Relaxed structures from a DFT study of an O vacancy near the interface of amorphous Al2O3 on amorphous In3GaZn2O8

They can include metastable forms and reference structures, such as a clean host or a free molecule. Learned potentials proposed many of the starting structures, and made any amorphous part.

A periodic cell (Al52Ga10In30O157Zn20), relaxed in r2SCAN:
269
Lattice="11 0 0 0 11 0 0 0 26.1985" pbc="T T T"
O 0.298 10.044 0.167
O 7.585 9.53 0.257
In 8.138 3.571 0.354
O 5.388 7.162 0.364
In 2.499 3.704 0.665
Zn 3.621 0.324 0.792
O 9.193 5.171 0.938
Ga 5.643 5.3 0.978
Zn 7.489 0.428 1.109
O 5.957 3.258 1.095
In 3.379 7.454 1.118
O 1.25 7.719 1.122
In 9.417 9.044 1.088
O 3.779 5.226 1.387
In 0.074 5.969 1.439
O 8.998 2.142 1.612
Zn 10.919 2.294 1.659
O 3.233 9.659 1.722
O 3.25 2.028 1.899
Zn 1.291 9.774 1.96
O 0.915 3.896 2.231
O 5.94 0.18 2.32
O 9.436 7.43 2.379
O 8.841 10.537 2.511
O 0.798 0.732 2.605
O 6.476 5.733 2.63
In 5.316 2.127 2.743
Zn 8.404 5.71 2.666
O 3.903 7.247 3.148
Zn 4.114 5.192 3.404
Ga 2.301 1.504 3.466
Zn 8.83 2.735 3.48
O 0.554 6.456 3.587
O 0.193 9.374 3.605
In 4.213 9.421 3.587
Ga 10.216 10.991 3.689
O 7.136 1.987 3.927
O 9.388 4.515 3.954
O 4.717 3.534 4.145
Ga 10.184 7.676 4.104
O 6.123 8.932 4.132
In 7.184 10.725 4.139
O 3.581 0.376 4.233
In 0.608 4.371 4.305
Zn 2.282 7.083 4.314
In 6.391 6.905 4.548
O 10.033 1.584 4.561
O 2.619 5.247 4.778
O 1.766 2.554 4.88
O 8.518 7.157 4.988
O 2.909 8.695 5.207
Zn 1.148 9.463 5.359
O 8.947 10.238 5.391
In 6.284 2.918 5.598
O 6.82 5.025 5.635
O 10.837 8.066 5.884
Zn 4.306 0.511 6.033
O 6.356 0.491 5.989
In 8.926 5.015 6.034
In 3.113 3.909 6.202
O 5.128 6.952 6.242
O 0.067 4.826 6.285
In 9.116 1.111 6.435
Zn 1.182 1.566 6.519
O 4.5 2.385 6.589
O 8.105 3.001 6.735
In 8.884 8.437 6.807
O 1.198 10.636 6.834
Zn 0.362 6.543 7.085
In 3.848 8.255 7.124
Zn 5.844 5.509 7.296
O 10.615 1.916 7.528
O 9.341 6.445 7.638
O 4.284 10.314 7.612
O 2.099 2.844 7.73
O 1.753 7.75 7.878
O 7.168 8.785 7.939
In 6.406 10.786 8.018
O 4.153 4.724 8.055
Ga 0.903 9.467 8.198
O 8.332 0.59 8.354
In 3.984 2.559 8.684
In 7.752 2.796 8.836
O 10.142 9.176 8.786
O 5.919 1.712 8.944
O 6.803 4.859 8.908
In 0.35 3.042 9.062
Zn 8.628 5.616 9.235
O 4.357 8.015 9.225
O 9.426 3.869 9.705
Zn 2.261 7.517 9.823
In 6.546 8.109 9.833
O 1.778 9.68 9.823
In 3.9 10.128 9.829
O 3.211 1.121 10.008
In 4.802 5.258 10.025
In 9.245 0.069 10.146
Ga 10.141 8.058 10.332
O 6.032 10.142 10.267
O 10.788 1.407 10.435
O 1.784 3.739 10.394
O 8.495 7.191 10.433
Zn 1.426 0.453 10.634
O 0.52 6.921 10.639
O 4.608 3.299 10.716
O 7.931 1.696 10.893
Zn 5.956 1.825 10.965
O 3.192 6.328 11.071
O 6.012 6.5 11.209
Ga 2.967 2.733 11.519
O 9.895 9.512 11.54
In 9.276 2.946 11.812
In 1.418 5.319 11.82
O 3.698 9.513 11.978
Zn 7.865 6.386 12.172
O 2.099 1.25 12.31
In 4.473 7.484 12.32
Zn 5.608 10.338 12.369
O 10.793 4.073 12.473
O 5.327 1.184 12.674
O 7.988 4.53 12.728
O 2.873 4.065 12.818
O 6.218 8.593 12.776
O 10.04 1.414 13.332
Ga 9.971 8.921 13.29
Ga 0.848 1.45 13.578
O 8.719 7.557 13.551
In 2.534 9.556 13.693
O 0.682 8.478 13.86
O 0.93 5.722 14.006
O 3.414 7.579 14.056
Al 0.012 4.268 14.178
Ga 5.957 1.771 14.274
O 5.596 3.68 14.302
Al 7.318 4.108 14.275
Zn 3.811 4.328 14.365
O 7.715 2.392 14.586
In 7.191 8.661 14.571
O 1.452 0.094 14.699
O 1.061 2.939 14.659
O 6.522 10.677 14.698
O 9.441 9.901 14.829
Al 0.835 7.113 14.986
In 9.175 1.032 15.214
O 9.786 4.437 15.453
O 7.378 5.48 15.492
O 3.103 9.406 15.805
O 4.124 5.733 15.92
O 10.283 7.236 15.93
Al 3.695 7.626 15.858
O 5.71 7.63 15.925
O 5.279 1.511 16.085
Al 9.049 5.946 16.085
O 3.105 3.483 16.274
O 1.992 6.841 16.266
Al 9.823 8.948 16.302
Al 6.259 0.065 16.377
Al 1.315 2.62 16.353
Al 5.825 5.81 16.427
Al 1.859 10.565 16.354
O 10.51 2.025 16.603
O 8.143 8.435 16.639
Al 2.538 5.186 16.751
O 7.941 0.352 16.884
Al 4.579 2.822 17.041
O 0.32 9.735 16.983
O 2.002 1.22 17.138
Al 9.889 3.57 17.235
O 0.904 4.189 17.2
O 5.763 4.132 17.336
O 5.558 9.799 17.339
Al 6.586 8.249 17.463
O 9.01 5.164 17.741
O 8.189 2.881 17.845
O 3.935 7.729 17.885
O 6.679 6.384 17.987
Al 7.332 4.421 18.137
O 2.618 10.206 18.232
Al 4.162 9.394 18.306
Al 7.885 1.248 18.378
O 2.619 5.365 18.532
O 4.071 2.07 18.577
Al 0.866 9.638 18.713
Al 2.614 0.929 18.831
Al 2.821 7.031 19.049
O 6.391 0.68 19.119
O 10.592 3.375 19.075
Al 1.079 4.559 19.058
O 1.365 8.007 19.209
O 6.802 8.58 19.224
O 10.202 9.164 19.326
O 10.982 5.835 19.423
O 0.852 0.414 19.456
O 9.215 0.855 19.486
Al 10.675 1.77 19.7
Al 7.167 6.894 19.699
O 7.548 4.673 19.891
Al 9.366 5.154 19.876
Al 10.65 7.503 19.927
Al 5.029 1.543 20.046
O 8.879 6.902 20.038
O 4.497 9.55 20.041
Al 6.269 9.971 20.311
Al 9.372 10.297 20.331
O 3.265 0.889 20.536
O 3.497 6.796 20.67
O 1.823 4.233 20.797
O 5.975 6.338 20.879
O 5.89 2.843 20.97
O 7.874 10.178 21.091
O 0.392 1.924 21.304
Al 6.188 4.598 21.287
O 5.563 0.388 21.397
O 1.954 9.789 21.42
Al 0.961 0.229 21.548
O 9.82 4.65 21.534
Al 3.73 10.344 21.529
Al 2.897 5.443 21.601
O 0.069 7.466 21.637
O 10.373 10.482 21.733
Al 4.901 7.465 21.785
O 6.091 8.787 21.966
Al 1.314 3.127 22.107
O 4.311 4.568 22.209
Al 6.496 1.681 22.314
Al 1.637 8.177 22.371
Al 0.028 5.793 22.503
O 8.156 2.318 22.649
O 3.531 8.463 22.602
O 1.828 6.292 22.718
Al 7.456 9.595 22.698
O 7.157 4.874 22.808
Al 8.807 4.153 22.946
O 2.687 2.445 23.018
O 0.55 4.089 23.316
O 3.94 10.944 23.295
O 1.028 0.42 23.403
O 8.915 8.92 23.442
Al 10.379 10.006 23.429
Al 4.095 3.391 23.505
O 5.057 6.732 23.545
O 6.986 0.124 23.556
O 5.537 2.39 23.659
O 9.671 5.905 23.673
O 0.689 8.823 23.831
Al 2.637 0.893 23.925
Al 6.47 5.855 24.142
Al 8.528 1.57 24.248
Al 4.089 8.072 24.243
Al 9.149 7.394 24.394
Al 5.377 10.91 24.378
O 9.806 0.356 24.526
O 9.299 3.385 24.566
O 7.445 7.19 24.81
O 5.354 9.196 24.825
Al 0.021 3.829 24.983
O 3.934 3.438 25.267
O 2.74 8.014 25.315
Al 0.484 0.594 25.379
O 6.414 4.7 25.464
O 2.282 0.618 25.582
O 7.397 1.829 25.597
Al 5.602 2.588 25.58
Al 0.942 8.391 25.608
O 10.201 7.745 25.735
O 5.028 0.872 25.779
O 0.366 2.309 25.87
O 0.976 4.947 25.942
Al 6.507 8.318 25.865

A periodic cell (Al52Ga10In30O157Zn20, charge +2), relaxed in r2SCAN:
269
Lattice="11 0 0 0 11 0 0 0 26.1985" pbc="T T T"
O 7.534 9.48 0.232
O 0.326 10.054 0.183
In 8.21 3.54 0.418
O 5.486 7.144 0.566
In 2.54 3.738 0.651
Zn 3.625 0.339 0.814
Zn 6.997 0.265 0.84
O 9.203 5.211 0.97
Ga 5.702 5.27 1.046
In 3.429 7.446 1.102
O 1.286 7.722 1.139
In 9.385 9.093 1.081
O 5.98 3.209 1.15
O 3.829 5.212 1.417
In 0.085 6.003 1.429
Zn 0.03 2.41 1.619
O 9.16 2.246 1.702
O 3.257 9.659 1.73
O 3.282 2.046 1.919
Zn 1.322 9.721 1.95
O 1.005 3.986 2.25
O 5.839 0.129 2.404
O 9.436 7.486 2.399
O 0.846 0.787 2.55
O 8.831 10.535 2.54
O 6.514 5.656 2.731
Zn 8.446 5.733 2.703
In 5.323 2.133 2.794
O 3.914 7.253 3.159
Zn 4.101 5.191 3.423
Ga 10.3 0.092 3.502
Ga 2.323 1.532 3.47
Zn 8.855 2.732 3.534
O 0.553 6.505 3.61
O 0.218 9.438 3.613
In 4.258 9.441 3.572
O 7.148 1.969 3.937
O 9.424 4.513 3.997
Ga 10.179 7.731 4.115
In 7.241 10.704 4.142
O 4.699 3.534 4.205
O 6.14 8.924 4.181
O 3.538 0.365 4.265
In 0.627 4.428 4.318
Zn 2.291 7.116 4.293
O 10.029 1.507 4.598
In 6.402 6.89 4.563
O 2.628 5.284 4.82
O 1.751 2.576 4.874
O 8.526 7.133 5.004
O 2.928 8.712 5.214
Zn 1.162 9.493 5.353
In 6.303 2.88 5.627
O 8.833 10.167 5.551
O 6.837 4.996 5.671
O 10.834 8.101 5.893
Zn 4.299 0.496 6.038
O 6.335 0.493 5.985
In 8.939 5.008 6.051
In 3.133 3.885 6.178
O 0.079 4.835 6.311
O 5.146 6.933 6.258
In 9.136 1.045 6.465
Zn 1.164 1.583 6.509
O 4.503 2.369 6.607
O 8.125 2.957 6.746
In 8.861 8.419 6.832
O 1.203 10.652 6.841
Zn 0.37 6.565 7.06
In 3.861 8.246 7.111
Zn 5.846 5.478 7.305
O 10.609 1.918 7.54
O 4.294 10.294 7.609
O 2.1 2.848 7.719
O 9.342 6.444 7.654
O 1.763 7.758 7.864
O 7.151 8.76 7.983
In 6.411 10.769 8.005
O 4.154 4.717 8.06
Ga 0.906 9.47 8.187
O 8.332 0.56 8.387
In 3.98 2.55 8.683
In 7.761 2.777 8.841
O 10.149 9.176 8.782
O 5.928 1.705 8.934
O 6.805 4.836 8.917
In 0.356 3.038 9.065
Zn 8.621 5.604 9.243
O 4.358 8.009 9.215
O 9.424 3.859 9.702
Zn 2.25 7.522 9.811
O 1.782 9.665 9.813
In 3.909 10.109 9.825
In 6.531 8.117 9.869
O 3.229 1.089 9.975
In 4.784 5.238 10.027
In 9.268 0.083 10.158
Ga 10.125 8.058 10.319
O 6.029 10.149 10.268
O 10.82 1.39 10.42
O 1.783 3.753 10.385
O 8.478 7.194 10.423
Zn 1.462 0.453 10.618
O 0.502 6.925 10.618
O 4.599 3.279 10.707
O 7.937 1.687 10.888
Zn 5.944 1.768 10.942
O 3.177 6.331 11.049
O 5.993 6.492 11.181
Ga 2.962 2.766 11.532
O 9.854 9.518 11.515
In 9.249 2.953 11.83
In 1.399 5.334 11.819
O 3.695 9.507 11.969
Zn 7.861 6.393 12.17
O 2.106 1.276 12.289
In 4.457 7.471 12.311
Zn 5.589 10.326 12.435
O 10.782 4.074 12.455
O 5.324 1.18 12.662
O 7.972 4.541 12.705
O 6.215 8.566 12.742
O 2.878 4.108 12.805
O 10.027 1.404 13.298
Ga 9.951 8.944 13.279
Ga 0.836 1.452 13.548
O 8.708 7.575 13.521
In 2.517 9.544 13.676
O 0.661 8.473 13.817
O 0.906 5.728 13.987
O 3.396 7.57 14.036
Al 10.993 4.27 14.165
Ga 5.94 1.8 14.256
O 5.594 3.697 14.273
Al 7.319 4.123 14.265
Zn 3.812 4.35 14.36
O 7.709 2.395 14.542
O 1.044 2.936 14.63
In 7.172 8.637 14.565
O 1.437 0.09 14.658
O 6.475 10.636 14.678
O 9.429 9.915 14.81
Al 0.809 7.12 14.968
In 9.162 1.04 15.198
O 9.752 4.432 15.424
O 7.367 5.513 15.459
Al 3.683 7.631 15.844
O 3.082 9.405 15.772
O 4.113 5.74 15.898
O 10.257 7.248 15.908
O 5.694 7.651 15.912
O 5.271 1.517 16.05
Al 9.039 5.941 16.077
O 3.093 3.481 16.234
O 1.97 6.842 16.246
Al 1.296 2.611 16.325
Al 9.808 8.963 16.29
Al 1.85 10.569 16.32
Al 6.229 0.055 16.355
Al 5.817 5.825 16.412
O 10.49 2.019 16.577
O 8.126 8.469 16.627
Al 2.509 5.171 16.703
O 7.907 0.371 16.863
Al 4.576 2.837 17.007
O 0.309 9.757 16.957
O 2.008 1.215 17.101
Al 9.886 3.564 17.238
O 0.87 4.182 17.157
O 5.767 4.143 17.301
O 5.535 9.81 17.367
Al 6.583 8.26 17.465
O 8.997 5.159 17.727
O 3.903 7.728 17.85
O 8.179 2.881 17.88
O 6.67 6.409 17.96
Al 7.319 4.425 18.138
O 2.64 10.208 18.239
Al 4.155 9.364 18.338
Al 7.89 1.234 18.38
O 4.092 2.088 18.546
O 2.589 5.338 18.474
Al 0.838 9.68 18.691
Al 2.626 0.939 18.796
Al 2.714 7.018 18.928
Al 1.062 4.551 19.044
O 6.401 0.646 19.145
O 10.609 3.359 19.061
O 1.309 8.034 19.143
O 6.786 8.581 19.236
O 10.186 9.2 19.329
O 0.866 0.429 19.427
O 10.974 5.84 19.416
O 9.219 0.862 19.504
Al 10.693 1.765 19.708
Al 7.158 6.866 19.694
O 7.503 4.762 19.886
Al 9.349 5.186 19.883
Al 10.638 7.525 19.91
Al 5.049 1.579 20.03
O 8.875 6.93 20.028
O 4.497 9.377 20.14
Al 6.312 10.004 20.314
Al 9.382 10.315 20.367
O 3.321 0.884 20.478
O 3.388 6.825 20.545
O 1.832 4.251 20.776
O 5.883 6.404 20.842
O 5.914 2.852 20.979
O 7.886 10.187 21.129
O 0.429 1.919 21.309
Al 6.107 4.654 21.316
Al 4.776 7.756 21.333
O 5.54 0.38 21.395
O 9.8 4.657 21.528
O 1.997 9.836 21.48
Al 3.755 10.44 21.545
Al 0.95 0.233 21.638
Al 2.908 5.487 21.567
O 0.077 7.485 21.621
O 10.378 10.474 21.782
O 6.087 8.781 21.988
Al 1.353 3.143 22.089
O 4.319 4.582 22.151
Al 6.495 1.68 22.343
Al 1.642 8.178 22.374
Al 0.035 5.794 22.486
O 3.551 8.359 22.575
O 8.162 2.302 22.68
O 1.826 6.293 22.703
Al 7.44 9.571 22.721
O 7.143 4.879 22.811
Al 8.796 4.148 22.944
O 2.735 2.482 23.008
O 0.563 4.09 23.291
O 3.94 10.951 23.321
O 1.057 0.478 23.457
Al 4.126 3.457 23.514
O 8.888 8.884 23.477
Al 10.334 9.96 23.469
O 6.947 0.095 23.57
O 5.557 2.429 23.683
O 9.705 5.89 23.688
O 0.691 8.831 23.84
Al 2.672 0.956 23.949
O 4.94 6.463 23.942
Al 6.473 5.771 24.216
Al 4.084 7.925 24.204
Al 8.58 1.592 24.28
Al 9.154 7.356 24.428
Al 5.363 10.816 24.392
O 9.818 0.336 24.55
O 9.316 3.384 24.578
O 5.328 9.102 24.82
O 7.465 7.112 24.85
Al 0.046 3.846 24.955
O 3.961 3.398 25.29
O 2.748 8.018 25.321
Al 0.523 0.597 25.371
O 6.506 4.601 25.542
O 2.335 0.646 25.605
O 7.446 1.804 25.643
Al 5.659 2.611 25.59
Al 0.963 8.397 25.615
O 5.155 0.799 25.84
O 0.415 2.327 25.84
O 10.207 7.765 25.763
Al 6.487 8.224 25.849
O 0.99 4.956 25.941

A periodic cell (Al52Ga10In30O157Zn20, charge +2), relaxed in r2SCAN:
269
Lattice="11 0 0 0 11 0 0 0 26.1985" pbc="T T T"
O 0.309 10.106 0.248
O 7.534 9.514 0.278
In 8.215 3.575 0.399
O 5.426 7.16 0.393
In 2.523 3.769 0.635
Zn 6.925 0.285 0.819
Zn 3.568 0.367 0.75
Ga 5.686 5.318 1.008
O 9.164 5.255 0.985
O 5.995 3.278 1.131
In 3.417 7.476 1.12
In 9.392 9.145 1.103
O 1.287 7.767 1.155
O 3.82 5.244 1.412
In 0.055 6.06 1.412
O 9.157 2.282 1.701
Zn 0.021 2.462 1.651
O 3.253 9.702 1.729
O 3.275 2.062 1.897
Zn 1.323 9.745 1.987
O 1.006 4.031 2.259
O 5.828 0.151 2.427
O 9.437 7.52 2.412
O 0.842 0.831 2.57
O 8.836 10.56 2.585
O 6.481 5.747 2.695
Zn 8.418 5.774 2.716
In 5.332 2.165 2.759
O 3.923 7.287 3.163
Zn 4.098 5.199 3.416
Ga 10.309 0.13 3.521
Ga 2.331 1.572 3.471
Zn 8.847 2.752 3.535
O 0.553 6.54 3.62
O 0.223 9.472 3.645
In 4.253 9.488 3.573
O 7.14 1.992 3.941
O 9.405 4.54 3.997
Ga 10.175 7.758 4.128
In 7.236 10.727 4.146
O 4.688 3.532 4.182
O 6.123 8.953 4.203
O 3.498 0.378 4.289
In 0.619 4.466 4.311
Zn 2.296 7.137 4.298
O 10.016 1.533 4.625
In 6.375 6.919 4.578
O 2.639 5.305 4.831
O 1.739 2.604 4.883
O 8.508 7.15 5.008
O 2.927 8.727 5.233
Zn 1.162 9.511 5.38
In 6.269 2.888 5.624
O 8.8 10.182 5.585
O 6.807 5.008 5.666
O 10.818 8.12 5.911
O 6.3 0.515 5.99
In 8.916 5.014 6.044
Zn 4.264 0.516 6.056
In 3.086 3.903 6.211
O 0.069 4.846 6.307
O 5.141 6.953 6.295
In 9.097 1.06 6.478
Zn 1.126 1.594 6.497
O 4.469 2.393 6.623
O 8.085 2.968 6.764
In 8.839 8.425 6.84
O 1.203 10.663 6.876
Zn 0.351 6.573 7.06
In 3.837 8.258 7.134
Zn 5.814 5.466 7.312
O 10.579 1.925 7.542
O 4.262 10.314 7.645
O 2.068 2.837 7.743
O 9.317 6.438 7.651
O 1.742 7.752 7.893
O 7.124 8.776 7.989
In 6.38 10.776 8.002
O 4.119 4.715 8.085
Ga 0.893 9.469 8.209
O 8.298 0.567 8.409
In 3.935 2.53 8.71
O 10.13 9.161 8.784
In 7.724 2.76 8.861
O 6.775 4.807 8.923
O 5.882 1.691 8.954
In 0.328 3.005 9.088
Zn 8.592 5.578 9.225
O 4.317 8.014 9.244
O 9.396 3.84 9.73
Zn 2.227 7.472 9.842
O 1.751 9.648 9.85
In 6.495 8.118 9.858
In 3.874 10.108 9.865
In 4.76 5.196 10.05
O 3.17 1.092 10.054
In 9.217 0.041 10.18
Ga 10.116 8.016 10.297
O 6.003 10.146 10.309
O 10.758 1.364 10.432
O 1.736 3.701 10.433
O 8.451 7.185 10.38
Zn 1.386 0.403 10.69
O 4.558 3.249 10.746
O 0.476 6.867 10.65
O 7.895 1.653 10.926
Zn 5.905 1.734 10.959
O 3.152 6.272 11.089
O 5.978 6.48 11.158
O 9.851 9.46 11.516
Ga 2.91 2.672 11.566
In 9.245 2.925 11.829
In 1.376 5.256 11.883
O 3.701 9.457 11.987
Zn 7.847 6.352 12.097
In 4.465 7.43 12.318
O 1.989 1.225 12.357
Zn 5.596 10.295 12.477
O 10.776 3.981 12.576
O 7.954 4.52 12.649
O 5.225 1.147 12.681
O 6.212 8.531 12.78
O 2.804 3.976 12.884
Ga 9.997 8.773 13.24
O 9.952 1.306 13.297
O 8.722 7.448 13.472
Ga 0.76 1.313 13.68
O 0.702 8.276 13.737
In 2.506 9.429 13.672
O 0.995 5.549 14.127
O 3.418 7.441 14.051
Ga 5.735 2 14.188
O 5.515 3.86 14.216
Al 7.275 4.164 14.206
Al 0.018 4.127 14.29
O 7.563 2.412 14.405
Zn 3.704 4.515 14.393
In 7.22 8.486 14.574
O 6.706 10.588 14.635
O 1.392 10.904 14.663
In 8.675 0.701 14.805
O 9.499 9.748 14.762
O 0.884 2.718 14.869
Al 0.853 7.016 14.993
O 7.396 5.501 15.432
O 9.781 4.305 15.543
O 3.188 9.369 15.714
O 10.279 7.163 15.873
Al 3.72 7.603 15.878
O 5.737 7.603 15.912
O 5.231 1.508 15.958
O 4.128 5.734 15.971
Al 9.064 5.869 16.089
Al 6.222 0.055 16.287
O 3.089 3.512 16.317
O 2.006 6.868 16.287
Al 9.874 8.88 16.299
Al 1.936 10.49 16.325
Al 5.847 5.787 16.439
Al 1.383 2.612 16.548
O 8.172 8.432 16.625
O 7.897 0.418 16.777
Al 2.533 5.217 16.835
O 0.39 9.64 16.941
O 2.205 1.141 17.025
Al 4.58 2.814 17.023
O 5.807 4.1 17.285
O 0.933 4.266 17.277
O 5.586 9.791 17.288
O 10.812 2.037 17.38
Al 9.923 3.619 17.384
Al 6.622 8.236 17.465
O 8.988 5.207 17.743
O 8.213 2.894 17.827
O 3.984 7.712 17.895
O 6.678 6.374 17.987
Al 7.35 4.417 18.164
O 2.696 10.135 18.17
Al 7.908 1.247 18.322
Al 4.244 9.364 18.335
O 4.131 2.054 18.552
O 2.655 5.404 18.596
Al 0.906 9.596 18.68
Al 2.698 0.855 18.776
O 6.428 0.671 19.097
Al 1.081 4.655 19.142
Al 2.875 7.061 19.114
O 10.456 3.6 19.244
O 6.817 8.575 19.217
Al 10.754 1.804 19.257
O 1.428 8.036 19.291
O 10.218 9.167 19.291
O 0.928 0.34 19.355
O 9.261 0.857 19.383
O -0.001 5.942 19.444
Al 7.197 6.881 19.716
O 7.563 4.683 19.911
Al 9.43 5.132 19.929
Al 5.078 1.536 20.039
Al 10.636 7.553 19.995
O 8.889 6.903 20.096
O 4.546 9.521 20.069
Al 6.316 9.969 20.332
Al 9.406 10.352 20.274
O 3.34 0.848 20.481
O 3.545 6.816 20.73
O 1.832 4.33 20.84
O 6.008 6.353 20.909
O 0.499 1.97 21.015
O 5.907 2.854 20.989
O 7.925 10.194 21.075
Al 6.218 4.612 21.303
Al 0.959 0.282 21.379
O 5.625 0.396 21.405
O 1.969 9.835 21.444
Al 3.742 10.334 21.528
O 9.836 4.729 21.623
Al 2.926 5.481 21.678
O 0.079 7.515 21.702
O 10.395 10.518 21.677
Al 4.948 7.497 21.803
Al 1.288 3.117 22.029
O 6.155 8.805 21.998
Al 6.534 1.699 22.313
O 4.345 4.584 22.26
Al 1.653 8.229 22.389
Al 0.063 5.828 22.554
O 3.567 8.518 22.604
O 8.178 2.344 22.695
Al 7.535 9.622 22.692
O 7.181 4.877 22.84
O 1.857 6.352 22.785
O 2.692 2.452 22.955
Al 8.83 4.159 22.985
O 0.967 0.51 23.302
O 0.591 4.071 23.304
O 3.948 10.985 23.285
Al 10.463 10.11 23.389
Al 4.099 3.358 23.492
O 8.989 8.982 23.47
O 7.039 0.138 23.589
O 5.076 6.77 23.58
O 5.544 2.344 23.689
Al 2.579 0.894 23.826
O 9.767 5.929 23.792
O 0.742 8.914 23.873
Al 6.485 5.861 24.151
Al 4.088 8.111 24.241
Al 8.538 1.567 24.276
Al 5.383 10.952 24.341
Al 9.201 7.448 24.414
O 9.843 0.393 24.577
O 9.329 3.399 24.618
O 7.481 7.201 24.798
O 5.345 9.237 24.844
Al 0.057 3.879 24.962
O 3.946 3.406 25.271
O 2.762 8.048 25.348
Al 0.488 0.644 25.433
O 2.294 0.589 25.501
O 6.418 4.692 25.48
O 7.426 1.851 25.647
Al 5.645 2.654 25.584
Al 0.962 8.458 25.631
O 10.216 7.817 25.797
Al 6.502 8.298 25.818
O 5.151 0.842 25.865
O 0.476 2.379 25.885
O 0.981 5.007 25.951
